Relaxed surfaces of AlInSe3 (Cc)

Miller indices refer to the conventional cell with roughly a = 12.3 Å, b = 7.0 Å, c = 7.5 Å, beta = 123.5°. A slab's termination, or an adsorbate's site, needn't be the most stable one. Unless it was free, the lattice is the bulk crystal's, which may come from another functional.

A (110) slab (6 Al, 6 In and 18 Se atoms), relaxed in r2SCAN with the first 12 atoms held:
30
Lattice="7.0854 0 0 -3.4767 6.6041 0 0 0 30.5928" pbc="T T F"
Se 3.48 1.912 11.812
Se 1.953 5.118 12.975
Se -0.466 2.152 13.995
In 2.129 2.497 14.069
Se -1.069 6.391 14.82
In 3.419 6.079 14.921
Al 5.634 2.582 16.123
Se 3.444 3.509 16.093
Al -0.187 6.179 17.019
Se 5.573 0.352 17.097
Se -0.022 3.826 17.618
Se 1.928 0.427 18.78
Se -1.151 2.674 7.129
Se 2.952 0.154 8.253
In 5.532 0.66 8.657
Se 2.459 4.57 8.976
In -0.193 4.047 9.056
Al 2.002 0.576 10.388
Se -0.102 1.598 10.633
Al 3.342 4.274 11.183
Se -1.453 4.958 11.347
In -1.398 4.457 19.795
Se 3.126 3.929 19.856
Se 6.013 1.648 20.579
In 3.439 1.261 20.763
Se -0.086 5.315 21.892
Al 2.139 4.432 21.978
Al 0.093 0.975 22.443
Se 2.076 2.153 22.973
Se 3.333 5.664 23.62

A (010) slab (6 Al, 6 In and 18 Se atoms), relaxed in r2SCAN:
30
Lattice="7.5258 0 0 0.7307 10.2476 0 0 0 22.9301" pbc="T T F"
Se 5.939 6.182 6.894
Se 1.81 3.394 7.144
Se 3.689 0.019 7.166
In 3.982 4.836 7.861
Al 5.508 1.119 7.985
Se 0.728 10.139 8.174
Al 2.05 1.287 8.312
In 7.692 5.107 8.402
Se 2.366 6.815 8.609
Se 5.54 3.116 9.104
Se 5.853 8.478 10.593
Se 2.114 1.601 10.692
In 8.17 10.142 10.942
Al 2.228 6.531 10.972
Se 7.776 5.133 11.135
Se 4.013 5.133 11.795
Al 5.991 6.531 11.958
In 4.407 10.142 11.988
Se 5.877 1.601 12.238
Se 2.09 8.478 12.337
Se 1.777 3.116 13.826
Se 6.129 6.815 14.321
In 3.929 5.107 14.528
Al 5.813 1.287 14.618
Se 4.491 10.139 14.756
Al 1.745 1.119 14.945
In 7.745 4.836 15.069
Se 7.452 0.019 15.764
Se 5.573 3.394 15.786
Se 2.176 6.182 16.036

A (001) slab (6 Al, 6 In and 18 Se atoms), relaxed in r2SCAN with the first 10 atoms held:
30
Lattice="7.0445 0 0 -3.5223 6.1479 0 0 0 30.9103" pbc="T T F"
Al 2.979 0.092 13.442
Se -2.903 6.023 13.7
In -0.517 2.215 14.004
Se 3.838 2.231 14.155
Se 0.773 4.47 14.332
Al 4.066 2.172 16.578
Se -0.619 1.955 16.836
In 0.517 4.295 17.14
Se 3.207 4.311 17.292
Se 2.75 0.401 17.468
Se 4.233 1.869 7.139
Se 0.405 4.06 7.796
Se 0.636 0.065 8.057
In 3.034 3.829 8.171
Al -0.791 1.969 8.293
Al 0.51 4.19 10.225
Se -0.884 2.306 10.785
Se 2.779 3.78 10.837
In -2.985 6.126 10.916
Se 3.212 0.142 10.993
Al 3.007 4.181 19.77
Se 0.632 3.959 19.933
Se 4.367 2.334 20.403
Se 0.363 0.145 20.476
In 3.014 0.078 20.591
Al 0.465 0.135 22.993
In 4.255 2.389 23.16
Se 2.914 0.053 23.255
Se 2.855 4.394 23.833
Se -0.362 2.146 23.892

A (100) slab (6 Al, 6 In and 18 Se atoms), relaxed in r2SCAN with the first 12 atoms held:
30
Lattice="7.0445 0 0 0 7.5258 0 0 0 29.7114" pbc="T T F"
Se 2.75 2.43 12.294
Se 4.295 6.193 12.294
Se 6.426 2.098 13.938
Se 0.619 5.861 13.938
Al 4.066 2.193 14.261
Al 2.979 5.956 14.261
Se 3.207 0.416 15.65
Se 3.838 4.179 15.65
In 0.517 0.551 15.72
In 6.528 4.314 15.72
Se 0.773 2.795 17.418
Se 6.272 6.558 17.418
Se 0.137 3.558 7.292
Se 4.173 1.767 8.795
Se 3.128 5.421 8.828
Al 6.548 2.101 9.04
Al 0.741 5.038 9.018
Se 0.381 7.468 9.862
In 3.009 0.093 10.422
In 4.18 3.867 10.615
Se 6.84 3.728 10.876
Se 4.071 2.435 18.754
Al 6.421 2.554 19.288
Al 0.395 6.326 19.441
Se 2.869 6.286 19.497
In 2.787 1.131 20.69
In 3.979 4.257 20.693
Se 0.112 0.809 20.784
Se 6.632 4.504 20.81
Se 3.259 2.734 22.612
